Relaxed structures from a DFT study of the aqueous cleavage of the Si-O bond of Si(OSi(OH)3)2(OH)-OSi(OH)3 (a cluster model of SiO2) by water; 3 further explicit waters

They can include metastable forms and fragments. Learned potentials proposed many of the starting structures.

The reactants' complex (18 H, 17 O and 4 Si atoms, singlet), relaxed in B3LYP-D4 in a continuum of water:
39
pbc="F F F"
O -2.071 1.831 2.716
Si -1.536 1.015 1.41
O -1.92 1.837 0.054
O -2.162 -0.493 1.4
O 0.076 0.964 1.612
Si 1.556 0.448 1.22
O 2.529 0.98 2.411
O 1.587 -1.173 1.139
Si 1.273 -2.546 0.31
O 2.655 -3.205 -0.256
O 0.439 -2.197 -1.056
O 0.492 -3.58 1.284
O 2.012 1.062 -0.21
Si 1.887 1.188 -1.833
O 3.31 0.804 -2.541
O 0.785 0.117 -2.393
O 1.461 2.693 -2.252
O -0.306 3.958 -0.715
O -1.89 0.574 -2.289
O -1.181 -2.492 3.046
O -2.184 -1.756 -0.955
H -3.019 2.014 2.795
H -1.958 1.378 -0.833
H -2.228 -0.998 0.543
H 3.474 0.766 2.382
H 3.369 -3.409 0.365
H -0.555 -2.139 -1.011
H -0.123 -3.201 1.976
H 4.094 1.337 -2.344
H 0.732 -0.779 -1.97
H 0.807 3.185 -1.678
H 0.115 4.332 0.075
H -0.908 3.255 -0.377
H -0.924 0.492 -2.483
H -2.304 0.968 -3.073
H -1.561 -1.739 2.536
H -0.701 -2.081 3.782
H -2.859 -2.407 -1.197
H -2.262 -1.002 -1.591

The products' complex (18 H, 17 O and 4 Si atoms, singlet), relaxed in B3LYP-D4 in a continuum of water:
39
pbc="F F F"
O 1.002 0.967 -2.371
Si 0.614 1.947 -1.119
O 1.922 2.351 -0.234
O -0.096 3.304 -1.684
O -0.51 1.211 -0.203
Si -1.071 0.863 1.289
O -2.161 -0.349 1.191
O 0.178 0.355 2.207
Si 1.645 -0.314 2.348
O 2.587 -0.037 1.044
O 1.365 -1.923 2.542
O 2.328 0.39 3.648
O -0.988 -0.686 -3.317
Si -1.634 -1.703 -2.225
O -2.881 -1.093 -1.363
O -0.44 -2.205 -1.214
O -2.232 -2.903 -3.17
O -1.491 4.435 0.532
O -1.789 2.163 1.928
O 2.084 -1.246 -1.274
O -0.979 -2.754 1.367
H 1.556 0.178 -2.127
H 2.354 1.619 0.26
H 0.369 3.88 -2.31
H -1.825 -1.267 1.374
H 2.466 -0.593 0.223
H 2.111 -2.539 2.606
H 3.255 0.211 3.864
H -2.702 -0.735 -0.464
H -0.66 -2.487 -0.289
H -2.847 -3.535 -2.77
H -1.03 4.194 -0.3
H -0.902 5.071 0.967
H -0.315 -0.03 -3.023
H -1.68 3.036 1.456
H 1.205 -1.708 -1.261
H 2.717 -1.858 -1.679
H -0.14 -2.636 1.87
H -1.386 -3.575 1.68

An intermediate (18 H, 17 O and 4 Si atoms, singlet), relaxed in B3LYP-D4 in a continuum of water:
39
pbc="F F F"
O 2.564 -0.159 -2.603
Si 2.22 0.007 -1.008
O 1.658 1.534 -0.789
O 3.6 -0.261 -0.164
O 1.075 -1.092 -0.7
Si 0.023 -1.303 0.589
O 0.013 -2.76 1.407
O 1.202 -0.612 1.736
Si 1.138 0.616 2.77
O 1.218 1.988 1.834
O -0.132 0.665 3.797
O 2.405 0.574 3.817
O -0.999 -0.007 0.891
Si -2.535 0.417 1.063
O -2.718 0.752 2.662
O -2.775 1.772 0.165
O -3.529 -0.797 0.6
O 0.594 -1.257 -4.193
O -1.402 -0.655 -2.657
O -0.909 1.774 -1.954
O -1.245 -1.97 -0.516
H 3.192 0.441 -3.032
H 1.515 1.822 0.149
H 3.48 -0.509 0.767
H 0.633 -2.769 2.15
H 1.31 2.852 2.262
H -1.042 0.735 3.439
H 3.293 0.477 3.443
H -3.39 1.374 2.977
H -3.67 2.016 -0.117
H -3.024 -1.474 0.096
H 0.746 -2.212 -4.274
H 1.366 -0.91 -3.688
H -1.212 0.321 -2.393
H -0.638 -0.938 -3.271
H -0.016 1.775 -1.54
H -1.538 1.919 -1.216
H -1.338 -1.234 -1.778
H -1.134 -2.91 -0.718
